Relaxed crystal structures

NaReO4 (Cmcm), relaxed in r2SCAN:
{"group": "Cmcm", "cell": {"a": 6.063, "b": 9.2, "c": 7.009}, "sites": [["Na", "4a", 0, 0, 0], ["Re", "4c", 0, 0.3581, 0.25], ["O", "8f", 0, 0.2506, 0.0495], ["O", "8g", 0.2341, 0.4672, 0.25]]}

NaReO4 (F-43m), relaxed in r2SCAN:
{"group": "F-43m", "cell": {"a": 9.216}, "sites": [["Na", "4a", 0, 0, 0], ["Re", "4c", 0.25, 0.25, 0.25], ["O", "16e", 0.1419, 0.1419, 0.1419]]}

NaReO4 (P-43m), relaxed in r2SCAN:
{"group": "P-43m", "cell": {"a": 4.627}, "sites": [["Na", "1b", 0.5, 0.5, 0.5], ["Re", "1a", 0, 0, 0], ["O", "4e", 0.2154, 0.2154, 0.2154]]}

NaReO4 (Cmcm), relaxed in r2SCAN:
{"group": "Cmcm", "cell": {"a": 7.406, "b": 7.573, "c": 7.009}, "sites": [["Na", "4c", 0, 0.0854, 0.25], ["Re", "4c", 0, 0.6556, 0.25], ["O", "8f", 0, 0.2095, 0.5508], ["O", "8g", 0.1896, 0.5233, 0.25]]}

Na2ReO4Cl (P-4), relaxed in r2SCAN:
{"group": "P-4", "cell": {"a": 5.594, "c": 5.637}, "sites": [["Cl", "1a", 0, 0, 0], ["Re", "1d", 0.5, 0.5, 0.5], ["Na", "2g", 0, 0.5, 0.0368], ["O", "4h", 0.2766, 0.6091, 0.3186]]}

NaCl (Pm-3m), relaxed in r2SCAN:
{"group": "Pm-3m", "cell": {"a": 5.453}, "sites": [["Na", "3c", 0, 0.5, 0.5], ["Cl", "3d", 0.5, 0, 0]]}

NaNO3 (Cmcm), relaxed in r2SCAN:
{"group": "Cmcm", "cell": {"a": 4.186, "b": 10.549, "c": 6.826}, "sites": [["Na", "4c", 0, 0.0918, 0.25], ["N", "4c", 0, 0.819, 0.25], ["O", "4c", 0, 0.7001, 0.25], ["O", "8f", 0, 0.8796, 0.0927]]}
